Relaxed structures from a DFT study of trimethyl(pyrrolidino)silane adsorbed on TiN(111), with a full layer of O in the places of the next N, and H on one O in three

They can include metastable forms and reference structures, such as a clean host or a free molecule. Learned potentials proposed many of the starting structures, and made any amorphous part.

A slab (C7H21N37O24SiTi48), relaxed in r2SCAN+rVV10 with the first 48 atoms held:
138
Lattice="10.3475 0 0 -5.1737 8.9612 0 0 0 34" pbc="T T F"
O 1.725 0 5
O 6.898 0 5
O -0.862 1.494 5
O 4.311 1.494 5
O 1.725 2.987 5
O 6.898 2.987 5
O -0.862 4.481 5
O 4.311 4.481 5
O -3.449 5.974 5
O 1.725 5.974 5
O -0.862 7.468 5
O 4.311 7.468 5
Ti 3.449 0 5.95
Ti 8.623 0 5.95
Ti 0.862 1.494 5.95
Ti 6.036 1.494 5.95
Ti -1.725 2.987 5.95
Ti 3.449 2.987 5.95
Ti 0.862 4.481 5.95
Ti 6.036 4.481 5.95
Ti -1.725 5.974 5.95
Ti 3.449 5.974 5.95
Ti -4.311 7.468 5.95
Ti 0.862 7.468 5.95
N 0 0 7.17
N 5.174 0 7.17
N 2.587 1.494 7.17
N 7.761 1.494 7.17
N 0 2.987 7.17
N 5.174 2.987 7.17
N -2.587 4.481 7.17
N 2.587 4.481 7.17
N 0 5.974 7.17
N 5.174 5.974 7.17
N -2.587 7.468 7.17
N 2.587 7.468 7.17
Ti 1.725 0 8.389
Ti 6.898 0 8.389
Ti -0.862 1.494 8.389
Ti 4.311 1.494 8.389
Ti 1.725 2.987 8.389
Ti 6.898 2.987 8.389
Ti -0.862 4.481 8.389
Ti 4.311 4.481 8.389
Ti -3.449 5.974 8.389
Ti 1.725 5.974 8.389
Ti -0.862 7.468 8.389
Ti 4.311 7.468 8.389
N 0.862 1.496 9.616
N 6.034 1.5 9.617
N -1.719 2.987 9.617
N 3.455 2.99 9.617
N 0.861 4.476 9.616
N 6.035 4.479 9.615
N -1.725 5.976 9.614
N 3.446 5.978 9.618
N -4.31 7.468 9.613
N 0.863 7.468 9.616
N -1.726 8.96 9.61
N 3.445 8.957 9.615
Ti 5.175 0.005 10.837
Ti 2.59 1.498 10.836
Ti 7.76 1.494 10.845
Ti -2.584 4.475 10.837
Ti 2.587 4.48 10.847
Ti 0.002 5.969 10.838
Ti 5.168 5.974 10.837
Ti 5.168 8.959 10.835
Ti 0.005 2.982 10.856
Ti 5.179 2.997 10.86
Ti -2.587 7.469 10.854
Ti 2.578 7.47 10.856
N -0.861 1.506 12.067
N 4.312 1.496 12.072
N 1.71 2.992 12.07
N 6.883 2.985 12.072
N -0.861 4.479 12.076
N 4.317 4.466 12.074
N -3.448 5.98 12.058
N 1.733 5.983 12.071
N -0.87 7.467 12.055
N 4.309 7.467 12.074
N -3.447 8.954 12.053
N 1.734 8.95 12.07
Ti 0.904 1.429 13.229
Ti 6.072 1.417 13.247
Ti 8.536 2.996 13.249
Ti 6.077 4.553 13.25
Ti 3.498 5.904 13.249
Ti 0.781 7.469 13.239
Ti 3.457 0.02 13.264
Ti 8.67 0.073 13.252
Ti 3.363 2.977 13.252
Ti 0.899 4.56 13.258
Ti -1.716 5.962 13.268
Ti 6.017 7.472 13.276
O 2.58 1.478 14.289
O 7.76 1.49 14.28
O -2.589 4.486 14.289
O 2.584 4.476 14.283
O -0.006 5.976 14.285
O 5.178 5.976 14.29
O -2.589 7.476 14.307
O -0.012 8.953 14.292
O 5.176 8.955 14.281
O -0.004 2.983 14.384
O 5.175 2.985 14.384
O 2.586 7.466 14.383
H -0.004 2.945 15.345
H 5.183 2.976 15.346
H 2.597 7.467 15.344
H -2.518 7.697 15.791
H 0.628 0.752 16.17
H 4.362 0.979 16.187
H -1.42 5.077 16.225
H 6.407 6.247 16.301
H -0.434 7.267 16.271
N -2.439 7.619 16.875
H 3.616 2.363 16.993
C 3.962 1.336 17.14
C -1.077 7.002 17.11
C 0.859 0.942 17.223
C -1.347 5.511 17.224
C -3.482 6.576 17.236
H 0.846 2.022 17.401
Si 2.529 0.286 17.682
H 0.065 0.497 17.828
H 7.14 4.494 17.786
H -0.557 4.999 17.777
H 4.766 1.337 17.88
C -2.708 5.455 17.916
H 6.094 7.022 17.865
H -0.661 7.406 18.038
H -2.606 5.649 18.989
C -2.584 8.909 19.521
H -3.361 8.212 19.84
H -1.62 8.524 19.858
H 2.415 0.888 20.051

The free adsorbate (C7H17NSi), relaxed in r2SCAN+rVV10:
26
C7H17NSi
Si 1.177 -0.022 0.493
C 1.424 -1.534 1.56
H 1.3 -2.459 0.992
H 2.433 -1.545 1.979
H 0.716 -1.553 2.392
C 2.353 -0.109 -0.966
H 2.176 -1.004 -1.568
H 2.239 0.757 -1.623
H 3.395 -0.136 -0.638
C 1.525 1.538 1.459
H 2.535 1.511 1.876
H 1.458 2.43 0.833
H 0.823 1.655 2.288
C -2.565 0.837 -0.749
C -2.62 -0.708 -0.698
C -1.148 -1.141 -0.59
N -0.482 0.016 -0.004
C -1.065 1.166 -0.684
H -3.028 1.245 -1.648
H -3.079 1.265 0.112
H -3.176 -1.041 0.18
H -3.102 -1.139 -1.576
H -1.01 -2.028 0.03
H -0.758 -1.37 -1.597
H -0.667 1.278 -1.709
H -0.855 2.09 -0.143

A slab (C7H21N37O24SiTi48), relaxed in rev-vdW-DF2 with the first 48 atoms held:
138
Lattice="10.362 0 0 -5.181 8.9737 0 0 0 34.0476" pbc="T T F"
O 1.727 0 5.007
O 6.908 0 5.007
O -0.863 1.496 5.007
O 4.317 1.496 5.007
O 1.727 2.991 5.007
O 6.908 2.991 5.007
O -0.863 4.487 5.007
O 4.317 4.487 5.007
O -3.454 5.982 5.007
O 1.727 5.982 5.007
O -0.863 7.479 5.007
O 4.317 7.479 5.007
Ti 3.454 0 5.958
Ti 8.635 0 5.958
Ti 0.863 1.496 5.958
Ti 6.045 1.496 5.958
Ti -1.727 2.991 5.958
Ti 3.454 2.991 5.958
Ti 0.863 4.487 5.958
Ti 6.045 4.487 5.958
Ti -1.727 5.982 5.958
Ti 3.454 5.982 5.958
Ti -4.317 7.479 5.958
Ti 0.863 7.479 5.958
N 0 0 7.18
N 5.181 0 7.18
N 2.591 1.496 7.18
N 7.772 1.496 7.18
N 0 2.991 7.18
N 5.181 2.991 7.18
N -2.591 4.487 7.18
N 2.591 4.487 7.18
N 0 5.982 7.18
N 5.181 5.982 7.18
N -2.591 7.479 7.18
N 2.591 7.479 7.18
Ti 1.727 0 8.401
Ti 6.908 0 8.401
Ti -0.863 1.496 8.401
Ti 4.317 1.496 8.401
Ti 1.727 2.991 8.401
Ti 6.908 2.991 8.401
Ti -0.863 4.487 8.401
Ti 4.317 4.487 8.401
Ti -3.454 5.982 8.401
Ti 1.727 5.982 8.401
Ti -0.863 7.479 8.401
Ti 4.317 7.479 8.401
N 0.862 1.5 9.629
N 6.043 1.5 9.629
N -1.722 2.993 9.629
N 3.459 2.992 9.629
N 0.862 4.484 9.627
N 6.043 4.483 9.627
N -1.729 5.987 9.629
N 3.452 5.987 9.628
N -4.313 7.479 9.629
N 0.867 7.479 9.629
N -1.729 8.971 9.627
N 3.452 8.971 9.626
Ti 0 0.001 10.851
Ti 5.181 0 10.853
Ti 2.59 1.496 10.854
Ti 7.772 1.496 10.853
Ti 0.002 2.994 10.873
Ti 5.183 2.994 10.873
Ti -2.59 4.486 10.854
Ti 2.591 4.486 10.852
Ti -0.002 5.982 10.853
Ti 5.18 5.982 10.851
Ti -2.589 7.48 10.873
Ti 2.592 7.48 10.871
N -0.858 1.506 12.083
N 4.322 1.504 12.084
N 1.715 2.992 12.085
N 6.896 2.992 12.085
N -0.857 4.477 12.086
N 4.325 4.474 12.084
N -3.448 5.99 12.082
N 1.732 5.99 12.081
N -0.877 7.479 12.085
N 4.305 7.479 12.08
N -3.447 8.965 12.083
N 1.733 8.964 12.082
Ti 3.494 0.069 13.278
Ti 8.676 0.071 13.269
Ti 0.904 1.425 13.268
Ti 6.086 1.427 13.266
Ti 3.373 2.992 13.269
Ti 8.554 2.993 13.269
Ti 0.906 4.558 13.274
Ti 6.085 4.559 13.275
Ti -1.686 5.916 13.273
Ti 3.496 5.914 13.262
Ti 0.784 7.479 13.265
Ti 5.967 7.479 13.262
O 2.588 1.492 14.302
O 7.771 1.492 14.3
O 2.59 4.487 14.3
O 7.768 4.485 14.302
O 0.001 5.98 14.301
O 5.179 5.981 14.301
O 0 8.972 14.3
O 5.179 8.971 14.3
O -0.001 2.989 14.411
O 5.18 2.988 14.411
O -2.59 7.476 14.395
O 2.591 7.474 14.388
H -0.005 2.99 15.384
H 5.177 2.979 15.384
H -2.662 7.474 15.372
H 2.618 7.45 15.362
H 1.138 8.886 16.638
H 3.519 8.966 16.622
H 3.416 6.232 16.724
H 1.034 6.486 16.745
H 6.301 6.636 16.702
H -3.987 8.424 16.675
C -3.837 7.532 17.306
C 1.533 6.932 17.62
H -2.785 7.494 17.636
C 1.592 8.483 17.555
C 3.098 8.816 17.643
C 3.009 6.492 17.731
H 8.477 0.765 18.208
N 3.687 7.652 18.311
H 3.14 5.598 18.359
H 1.059 8.922 18.41
H 0.979 6.607 18.512
Si 5.36 7.607 18.794
H 0.464 1.096 19.132
H 5.486 5.153 19.261
C 0.548 0.198 19.762
C 5.624 6.075 19.845
H 1.576 0.171 20.156
H 6.65 6.058 20.244
H -0.138 0.314 20.614
H 4.928 6.047 20.696

A slab (C7H21N37O24SiTi48), relaxed in vdW-DF2 with the first 48 atoms held:
138
Lattice="10.6041 0 0 -5.3021 9.1834 0 0 0 34.8432" pbc="T T F"
O 1.768 0 5.124
O 7.069 0 5.124
O -0.883 1.531 5.124
O 4.418 1.531 5.124
O 1.768 3.061 5.124
O 7.069 3.061 5.124
O -0.883 4.592 5.124
O 4.418 4.592 5.124
O -3.535 6.122 5.124
O 1.768 6.122 5.124
O -0.883 7.653 5.124
O 4.418 7.653 5.124
Ti 3.534 0 6.098
Ti 8.837 0 6.098
Ti 0.883 1.531 6.098
Ti 6.186 1.531 6.098
Ti -1.768 3.061 6.098
Ti 3.534 3.061 6.098
Ti 0.883 4.592 6.098
Ti 6.186 4.592 6.098
Ti -1.768 6.122 6.098
Ti 3.534 6.122 6.098
Ti -4.418 7.653 6.098
Ti 0.883 7.653 6.098
N 0 0 7.348
N 5.302 0 7.348
N 2.651 1.531 7.348
N 7.953 1.531 7.348
N 0 3.061 7.348
N 5.302 3.061 7.348
N -2.651 4.592 7.348
N 2.651 4.592 7.348
N 0 6.122 7.348
N 5.302 6.122 7.348
N -2.651 7.653 7.348
N 2.651 7.653 7.348
Ti 1.768 0 8.597
Ti 7.069 0 8.597
Ti -0.883 1.531 8.597
Ti 4.418 1.531 8.597
Ti 1.768 3.061 8.597
Ti 7.069 3.061 8.597
Ti -0.883 4.592 8.597
Ti 4.418 4.592 8.597
Ti -3.535 6.122 8.597
Ti 1.768 6.122 8.597
Ti -0.883 7.653 8.597
Ti 4.418 7.653 8.597
N 3.532 9.18 9.85
N 0.882 1.536 9.853
N 6.183 1.535 9.852
N -1.762 3.063 9.853
N 3.54 3.062 9.853
N 0.881 4.588 9.851
N 6.183 4.587 9.851
N -1.77 6.127 9.853
N 3.533 6.127 9.851
N -4.413 7.654 9.852
N 0.888 7.654 9.852
N -1.77 9.179 9.851
Ti 0 0 11.095
Ti 5.301 -0.001 11.098
Ti 2.65 1.53 11.099
Ti 7.952 1.531 11.096
Ti 0.002 3.065 11.133
Ti 5.303 3.065 11.132
Ti -2.651 4.591 11.099
Ti 2.65 4.59 11.097
Ti -0.003 6.121 11.098
Ti 5.301 6.121 11.095
Ti -2.649 7.656 11.133
Ti 2.652 7.656 11.13
N -0.88 1.539 12.364
N 4.421 1.537 12.366
N 1.756 3.062 12.368
N 7.058 3.063 12.366
N -0.879 4.584 12.368
N 4.424 4.581 12.366
N -3.531 6.128 12.365
N 1.77 6.128 12.362
N -0.896 7.654 12.368
N 4.408 7.654 12.362
N -3.529 9.176 12.366
N 1.772 9.175 12.363
Ti 3.582 0.081 13.594
Ti 8.883 0.083 13.581
Ti 0.93 1.45 13.58
Ti 6.232 1.452 13.575
Ti 3.441 3.063 13.582
Ti 8.743 3.064 13.579
Ti 0.932 4.676 13.589
Ti 6.232 4.677 13.59
Ti -1.719 6.046 13.587
Ti 3.582 6.043 13.572
Ti 0.791 7.655 13.578
Ti 6.095 7.655 13.574
O 10.599 -0.001 14.607
O 2.648 1.528 14.611
O 7.952 1.529 14.605
O 2.65 4.593 14.609
O 7.949 4.59 14.61
O 0.001 6.122 14.612
O 5.298 6.122 14.609
O 0 9.182 14.61
O -0.002 3.059 14.725
O 5.301 3.058 14.725
O 2.652 7.648 14.704
O -2.654 7.651 14.718
H 5.299 3.05 15.695
H -0.006 3.059 15.695
H -2.707 7.649 15.69
H 2.67 7.599 15.675
H 8.91 0.372 16.922
H 6.567 0.747 16.974
H 6.096 6.956 17.094
H -4.181 8.696 17.084
H 0.754 7.61 17.21
H 2.998 6.822 17.313
C -4.187 7.8 17.714
C 6.954 0.336 17.908
C 8.506 0.384 17.948
H -3.165 7.609 18.063
C 1.297 8.004 18.073
C 2.668 7.289 18.265
H 8.885 1.284 18.439
H 6.54 0.915 18.736
N 3.591 8.352 18.71
H 2.621 6.48 18.996
H 0.669 7.851 18.952
Si 5.248 8.043 19.199
H 0.569 1.259 19.595
H 4.993 5.588 19.659
C 0.557 0.345 20.196
C 5.261 6.47 20.248
H 1.578 0.176 20.551
H 6.26 6.295 20.658
H -0.078 0.525 21.067
H 4.563 6.539 21.086

The free adsorbate (C7H17NSi), relaxed in rev-vdW-DF2:
26
C7H17NSi
Si -0.938 -0.431 0.764
C -0.472 -2.096 1.494
H 0.449 -2.025 2.091
H -1.275 -2.462 2.153
H -0.316 -2.859 0.717
C -1.299 0.813 2.121
H -0.408 0.998 2.739
H -1.638 1.778 1.715
H -2.097 0.438 2.781
C -2.476 -0.639 -0.307
H -3.33 -1.008 0.283
H -2.779 0.317 -0.763
H -2.302 -1.357 -1.123
C 2.372 0.17 -1.494
C 1.96 1.633 -1.182
C 0.514 1.52 -0.658
N 0.428 0.153 -0.148
C 1.124 -0.662 -1.141
H 2.67 0.029 -2.543
H 3.219 -0.134 -0.864
H 2.612 2.061 -0.409
H 2.019 2.285 -2.065
H 0.285 2.253 0.129
H -0.199 1.693 -1.497
H 0.507 -0.813 -2.056
H 1.37 -1.655 -0.738

The free adsorbate (C7H17NSi), relaxed in vdW-DF2:
26
C7H17NSi
Si -0.944 -0.434 0.773
C -0.486 -2.114 1.511
H 0.421 -2.047 2.117
H -1.293 -2.481 2.153
H -0.319 -2.868 0.738
C -1.32 0.816 2.141
H -0.444 0.991 2.771
H -1.641 1.78 1.737
H -2.126 0.448 2.782
C -2.489 -0.639 -0.315
H -3.341 -1.007 0.266
H -2.786 0.311 -0.768
H -2.313 -1.352 -1.126
C 2.386 0.176 -1.529
C 1.975 1.649 -1.199
C 0.523 1.537 -0.657
N 0.436 0.154 -0.138
C 1.147 -0.676 -1.137
H 2.644 0.044 -2.581
H 3.251 -0.121 -0.935
H 2.631 2.065 -0.433
H 2.027 2.3 -2.072
H 0.309 2.263 0.129
H -0.193 1.71 -1.48
H 0.525 -0.858 -2.032
H 1.417 -1.646 -0.717

A slab (C7H21N37O24SiTi48), relaxed in rev-vdW-DF2 with the first 48 atoms held:
138
Lattice="10.362 0 0 -5.181 8.9737 0 0 0 34.0476" pbc="T T F"
O 1.727 0 5.007
O 6.908 0 5.007
O -0.863 1.496 5.007
O 4.317 1.496 5.007
O 1.727 2.991 5.007
O 6.908 2.991 5.007
O -0.863 4.487 5.007
O 4.317 4.487 5.007
O -3.454 5.982 5.007
O 1.727 5.982 5.007
O -0.863 7.479 5.007
O 4.317 7.479 5.007
Ti 3.454 0 5.958
Ti 8.635 0 5.958
Ti 0.863 1.496 5.958
Ti 6.045 1.496 5.958
Ti -1.727 2.991 5.958
Ti 3.454 2.991 5.958
Ti 0.863 4.487 5.958
Ti 6.045 4.487 5.958
Ti -1.727 5.982 5.958
Ti 3.454 5.982 5.958
Ti -4.317 7.479 5.958
Ti 0.863 7.479 5.958
N 0 0 7.18
N 5.181 0 7.18
N 2.591 1.496 7.18
N 7.772 1.496 7.18
N 0 2.991 7.18
N 5.181 2.991 7.18
N -2.591 4.487 7.18
N 2.591 4.487 7.18
N 0 5.982 7.18
N 5.181 5.982 7.18
N -2.591 7.479 7.18
N 2.591 7.479 7.18
Ti 1.727 0 8.401
Ti 6.908 0 8.401
Ti -0.863 1.496 8.401
Ti 4.317 1.496 8.401
Ti 1.727 2.991 8.401
Ti 6.908 2.991 8.401
Ti -0.863 4.487 8.401
Ti 4.317 4.487 8.401
Ti -3.454 5.982 8.401
Ti 1.727 5.982 8.401
Ti -0.863 7.479 8.401
Ti 4.317 7.479 8.401
N 0.863 1.498 9.629
N 6.043 1.502 9.63
N -1.722 2.991 9.63
N 3.459 2.994 9.63
N 0.862 4.483 9.629
N 6.044 4.486 9.627
N -1.727 5.984 9.627
N 3.451 5.987 9.631
N -4.316 7.479 9.626
N 0.866 7.479 9.629
N -1.728 8.973 9.624
N 3.451 8.97 9.629
Ti 5.183 0.005 10.852
Ti 2.595 1.5 10.851
Ti 7.771 1.496 10.859
Ti 0.005 2.988 10.871
Ti 5.186 3.001 10.873
Ti -2.586 4.482 10.851
Ti 2.591 4.487 10.861
Ti 0.003 5.978 10.852
Ti 5.176 5.983 10.852
Ti -2.59 7.48 10.868
Ti 2.583 7.481 10.871
Ti 5.176 8.972 10.851
N -0.86 1.508 12.082
N 4.319 1.498 12.087
N 1.714 2.997 12.085
N 6.894 2.99 12.085
N -0.861 4.485 12.089
N 4.323 4.473 12.088
N -3.452 5.989 12.071
N 1.736 5.992 12.086
N -0.87 7.479 12.07
N 4.316 7.478 12.09
N -3.451 8.966 12.068
N 1.737 8.963 12.085
Ti 0.906 1.431 13.248
Ti 3.461 0.017 13.284
Ti 8.684 0.073 13.271
Ti 6.081 1.42 13.264
Ti 3.369 2.982 13.269
Ti 8.55 2.999 13.264
Ti 0.901 4.566 13.274
Ti 6.085 4.559 13.264
Ti 3.504 5.914 13.267
Ti -1.718 5.971 13.281
Ti 0.783 7.48 13.259
Ti 6.028 7.483 13.291
O 2.588 1.483 14.313
O 7.771 1.494 14.306
O -2.594 4.492 14.311
O 2.589 4.483 14.309
O -0.006 5.984 14.313
O 5.187 5.983 14.316
O -2.589 7.484 14.337
O -5.176 8.969 14.309
O -0.01 8.966 14.314
O -0.003 2.988 14.408
O 5.181 2.99 14.41
O 2.591 7.478 14.409
H 0.004 2.949 15.379
H 5.189 2.99 15.381
H 2.599 7.48 15.38
H -2.51 7.591 15.849
H 0.733 0.673 16.224
H 4.334 0.948 16.202
H -1.615 4.846 16.297
H 6.3 6.219 16.316
H -0.464 6.962 16.375
N -2.46 7.472 16.941
C -1.151 6.749 17.205
C 0.989 0.915 17.268
C 4.125 1.094 17.274
C -1.535 5.276 17.306
C -3.592 6.506 17.269
H 1.079 2.011 17.36
H 3.952 2.167 17.457
Si 2.605 0.14 17.775
H 5.013 0.784 17.845
H 6.87 4.391 17.799
H 0.157 0.588 17.911
H -0.798 4.703 17.887
H 6.014 7.006 17.891
C -2.921 5.318 17.958
H -0.722 7.117 18.15
H -2.84 5.489 19.045
C -2.575 8.749 19.619
H -3.412 8.1 19.916
H -1.64 8.287 19.966
H 2.489 0.726 20.164

A slab (C7H21N37O24SiTi48), relaxed in vdW-DF2 with the first 48 atoms held:
138
Lattice="10.6041 0 0 -5.3021 9.1834 0 0 0 34.8432" pbc="T T F"
O 1.768 0 5.124
O 7.069 0 5.124
O -0.883 1.531 5.124
O 4.418 1.531 5.124
O 1.768 3.061 5.124
O 7.069 3.061 5.124
O -0.883 4.592 5.124
O 4.418 4.592 5.124
O -3.535 6.122 5.124
O 1.768 6.122 5.124
O -0.883 7.653 5.124
O 4.418 7.653 5.124
Ti 3.534 0 6.098
Ti 8.837 0 6.098
Ti 0.883 1.531 6.098
Ti 6.186 1.531 6.098
Ti -1.768 3.061 6.098
Ti 3.534 3.061 6.098
Ti 0.883 4.592 6.098
Ti 6.186 4.592 6.098
Ti -1.768 6.122 6.098
Ti 3.534 6.122 6.098
Ti -4.418 7.653 6.098
Ti 0.883 7.653 6.098
N 0 0 7.348
N 5.302 0 7.348
N 2.651 1.531 7.348
N 7.953 1.531 7.348
N 0 3.061 7.348
N 5.302 3.061 7.348
N -2.651 4.592 7.348
N 2.651 4.592 7.348
N 0 6.122 7.348
N 5.302 6.122 7.348
N -2.651 7.653 7.348
N 2.651 7.653 7.348
Ti 1.768 0 8.597
Ti 7.069 0 8.597
Ti -0.883 1.531 8.597
Ti 4.418 1.531 8.597
Ti 1.768 3.061 8.597
Ti 7.069 3.061 8.597
Ti -0.883 4.592 8.597
Ti 4.418 4.592 8.597
Ti -3.535 6.122 8.597
Ti 1.768 6.122 8.597
Ti -0.883 7.653 8.597
Ti 4.418 7.653 8.597
N -1.768 6.125 9.849
N -4.416 7.653 9.848
N -1.768 9.181 9.846
N 0.884 1.532 9.852
N 6.184 1.537 9.854
N -1.761 3.061 9.853
N 3.541 3.063 9.854
N 0.882 4.586 9.853
N 6.185 4.591 9.851
N 3.531 6.128 9.855
N 0.885 7.654 9.852
N 3.53 9.178 9.853
Ti 5.303 0.007 11.098
Ti 2.658 1.535 11.096
Ti 7.952 1.53 11.106
Ti 0.008 3.052 11.13
Ti 5.311 3.077 11.133
Ti -2.644 4.584 11.094
Ti 2.652 4.59 11.108
Ti 0 6.114 11.097
Ti 5.294 6.125 11.096
Ti -2.651 7.655 11.129
Ti 2.637 7.656 11.13
Ti 5.295 9.178 11.096
N -3.536 6.125 12.349
N -0.887 7.653 12.348
N -3.533 9.178 12.348
N -0.882 1.541 12.365
N 4.418 1.531 12.37
N 1.755 3.066 12.367
N 7.056 3.058 12.368
N -0.883 4.59 12.37
N 4.422 4.579 12.37
N 1.775 6.13 12.368
N 4.418 7.652 12.372
N 1.777 9.174 12.369
Ti 3.541 0.014 13.605
Ti 8.896 0.084 13.583
Ti 6.225 1.438 13.579
Ti 0.933 1.455 13.554
Ti 3.434 3.048 13.581
Ti 8.735 3.075 13.577
Ti 0.926 4.686 13.587
Ti 6.233 4.674 13.571
Ti 3.597 6.043 13.579
Ti -1.758 6.112 13.591
Ti 0.79 7.655 13.567
Ti 6.17 7.659 13.613
O 2.649 1.516 14.627
O 7.953 1.528 14.617
O -2.654 4.599 14.624
O 2.649 4.588 14.618
O -0.01 6.123 14.626
O 5.311 6.124 14.631
O -2.651 7.653 14.639
O -5.298 9.175 14.62
O -0.014 9.176 14.628
O -0.002 3.057 14.724
O 5.301 3.06 14.727
O 2.651 7.652 14.723
H 0.013 3.021 15.692
H 5.306 3.067 15.696
H 2.657 7.655 15.692
H -2.534 7.641 16.291
H 0.768 0.523 16.642
H 4.188 1.031 16.618
H -1.49 4.881 16.621
H 6.533 6.206 16.674
H -0.452 7.049 16.795
N -2.486 7.48 17.343
C -1.467 5.277 17.636
C -3.604 6.44 17.63
C -1.133 6.777 17.599
C 0.966 0.658 17.708
C 4.1 0.99 17.705
H 0.96 1.733 17.923
H 7.197 4.298 18.002
H 5.039 0.603 18.112
H 3.962 2.011 18.079
H -0.732 4.721 18.223
C -2.885 5.225 18.247
Si -2.676 9.133 18.211
H 0.141 0.204 18.265
H 6.252 6.878 18.289
H -0.74 7.121 18.558
H -2.842 5.316 19.338
C -2.645 8.732 20.061
H -3.429 8.025 20.344
H -1.685 8.326 20.391
H 2.483 0.47 20.626
